Relaxed structures from a DFT study of the aqueous cleavage of the Hf-O bond of Hf(OH)3-OHf(OH)3 (a cluster model of HfO2) by NH3; 3 further explicit waters

They can include metastable forms and fragments. Learned potentials proposed many of the starting structures.

The reactants' complex (15 H, 2 Hf, 1 N and 10 O atoms, singlet), relaxed in B3LYP-D4 in a continuum of water:
28
pbc="F F F"
O 1.016 -0.952 -1.555
Hf -0.61 -2.015 -0.79
O -0.455 -3.353 0.741
O -2.411 -1.269 -1.228
O -0.433 -0.546 0.818
Hf -0.791 1.606 0.939
O -2.567 1.176 -0.07
O 1.19 1.628 1.661
O -1.601 1.633 2.796
N 2.767 -0.232 0.503
O 0.23 1.544 -1.17
O -0.584 -3.403 -2.239
O -0.863 3.607 0.585
H 1.379 -1.214 -2.414
H -0.419 -4.297 0.531
H -2.582 -0.37 -0.84
H -3.007 1.853 -0.602
H 1.618 2.481 1.818
H -2.554 1.57 2.942
H 3.667 0.137 0.185
H 2.938 -1.014 1.143
H 2.206 -0.568 -0.317
H 2.206 0.529 1
H 0.561 0.632 -1.426
H -0.097 -4.18 -2.536
H 0.016 -0.883 1.608
H -0.335 1.841 -1.9
H -0.484 4.058 -0.181

The products' complex (15 H, 2 Hf, 1 N and 10 O atoms, singlet), relaxed in B3LYP-D4 in a continuum of water:
28
pbc="F F F"
O -0.879 -4.412 0.519
Hf -0.602 -2.536 1.219
O 1.315 -2.008 1.638
O -1.914 -1.017 0.762
O -0.013 -2.133 -0.913
Hf 1.076 1.673 -0.699
O 2.496 2.196 -2.054
O -0.778 1.338 0.629
O 1.327 3.322 0.47
N -0.504 3.087 -1.861
O -1.216 -2.832 3.055
O 2.116 0.326 0.359
O 0.106 0.216 -1.854
H -1.116 -5.128 1.125
H 1.631 -2.059 2.552
H -2.705 -0.927 1.313
H 2.734 1.638 -2.807
H -0.724 1.678 1.535
H 0.731 4.058 0.654
H -0.173 4.054 -1.917
H -0.689 2.79 -2.823
H -1.412 3.12 -1.39
H -1.535 -2.957 3.952
H 0.037 -1.173 -1.303
H 1.843 -0.49 0.834
H -1.22 0.431 0.681
H 0.741 -2.625 -1.271
H -0.674 0.37 -2.402

An intermediate (15 H, 2 Hf, 1 N and 10 O atoms, singlet), relaxed in B3LYP-D4 in a continuum of water:
28
pbc="F F F"
O 0.936 -0.565 3.432
Hf 1.434 -1.024 1.532
O 3.423 -1.301 1.792
O 0.871 -2.965 1.642
O -0.447 -0.224 0.803
Hf -1.227 1.125 -0.763
O 0.202 2.471 -0.093
O 0.078 0.07 -2.039
O -2.757 1.653 0.462
N -2.679 -0.706 -1.305
O 1.706 -1.314 -0.695
O 2.065 1.122 1.071
O -1.951 2.197 -2.334
H 0.07 -0.283 3.755
H 4.125 -0.647 1.679
H 0.953 -3.582 0.902
H 0.468 3.228 -0.633
H -0.212 -0.358 -2.855
H -3.628 1.281 0.643
H -3.665 -0.435 -1.334
H 2.924 1.265 0.646
H -2.607 -1.457 -0.613
H -2.466 -1.13 -2.212
H 1.067 -0.77 -1.306
H 1.387 1.715 0.593
H -1.132 -0.356 1.477
H 2.605 -1.192 -1.037
H -1.543 2.181 -3.211

The reactants' complex (15 H, 2 Hf, 1 N and 10 O atoms, singlet), relaxed in B3LYP-D4 in a continuum of water:
28
pbc="F F F"
O 1.046 -0.962 -1.529
Hf -0.567 -2.043 -0.763
O -0.397 -3.343 0.801
O -2.382 -1.317 -1.198
O -0.432 -0.539 0.819
Hf -0.805 1.61 0.92
O -2.574 1.157 -0.09
O 1.168 1.647 1.663
O -1.63 1.651 2.77
N 2.774 -0.207 0.536
O 0.233 1.531 -1.179
O -0.524 -3.427 -2.178
O -0.881 3.607 0.545
H 1.421 -1.23 -2.38
H -0.322 -4.288 0.606
H -2.562 -0.417 -0.818
H -3.009 1.814 -0.65
H 1.589 2.502 1.825
H -2.585 1.584 2.908
H 3.673 0.17 0.221
H 2.948 -0.98 1.184
H 2.224 -0.556 -0.285
H 2.201 0.554 1.021
H 0.573 0.618 -1.422
H -0.389 -4.143 -2.804
H 0.02 -0.864 1.612
H -0.323 1.818 -1.918
H -0.488 4.054 -0.216
